Relaxed point defects in InAlO3 (R3c)

Each is one defect in a periodic cell, named by the atoms that it adds and removes. Nearby atoms may have rearranged, and its site needn't be the most stable one. Unless it was free, the lattice is the bulk crystal's, which may come from another functional.

One O vacancy (Al16In16O47), relaxed in r2SCAN:
79
Lattice="5.1413 8.905 0 5.1413 -8.905 0 0 5.9367 -8.889" pbc="T T T"
Al 7.699 1.474 -8.861
Al 5.166 5.952 -8.842
Al 7.687 10.383 -8.844
O 6.59 0.223 -7.882
O 4.169 1.197 -7.865
O 2.019 3.025 -7.9
O 7.166 3.001 -7.897
O 4.063 4.729 -7.898
O 9.239 4.687 -7.939
O 6.755 5.645 -7.903
O 1.544 5.657 -7.916
O 4.6 7.459 -7.888
O 6.671 9.131 -7.893
O 4.145 10.074 -7.894
In 8.062 7.413 -7.577
In 5.137 3.014 -7.362
In 2.568 7.417 -7.364
In 5.128 11.848 -7.35
Al 2.552 4.452 -6.635
Al 7.701 4.493 -6.642
Al 5.204 8.862 -6.641
Al 5.154 0.127 -6.528
O 6.153 -1.227 -5.723
O 5.711 1.596 -5.65
O 3.622 3.228 -5.679
O 8.768 3.244 -5.686
O 0.972 4.153 -5.67
O 6.109 4.178 -5.683
O 3.088 5.99 -5.688
O 8.268 5.991 -5.681
O 3.544 8.6 -5.681
O 5.676 10.435 -5.673
O 3.598 -0.256 -5.615
O 6.207 7.69 -5.633
In 5.142 5.962 -5.163
In 5.135 -2.971 -5.12
In 2.562 1.495 -5.123
In 7.747 1.498 -5.141
Al 7.704 7.42 -4.465
Al 5.143 -5.925 -4.412
Al 7.708 -1.484 -4.422
Al 5.146 2.988 -4.403
O 6.649 -2.713 -3.459
O 7.148 0.048 -3.481
O 9.224 1.736 -3.467
O 6.744 2.678 -3.456
O 4.593 4.505 -3.459
O 6.653 6.18 -3.465
O 4.154 7.11 -3.468
O 4.604 -4.409 -3.445
O 4.151 -1.792 -3.44
O 2.037 0.057 -3.44
O 4.085 1.758 -3.44
O 1.585 2.67 -3.438
In 5.141 8.891 -2.999
In 5.114 -0.001 -2.911
In 2.565 4.452 -2.907
In 7.71 4.46 -2.913
Al 5.13 -2.977 -2.19
Al 2.558 1.484 -2.183
Al 7.702 1.478 -2.213
Al 5.139 5.916 -2.216
O 8.775 0.2 -1.295
O 5.708 7.44 -1.278
O 6.186 -4.217 -1.227
O 3.545 -3.286 -1.213
O 5.657 -1.447 -1.225
O 3.616 0.262 -1.224
O 0.928 1.174 -1.21
O 6.114 1.176 -1.244
O 3.091 3.003 -1.205
O 8.247 3.013 -1.247
O 6.187 4.696 -1.229
O 3.537 5.631 -1.241
In 5.115 -5.942 -0.658
In 2.597 -1.492 -0.702
In 7.681 -1.503 -0.692
In 5.142 2.958 -0.671
Al 5.154 8.777 -0.098
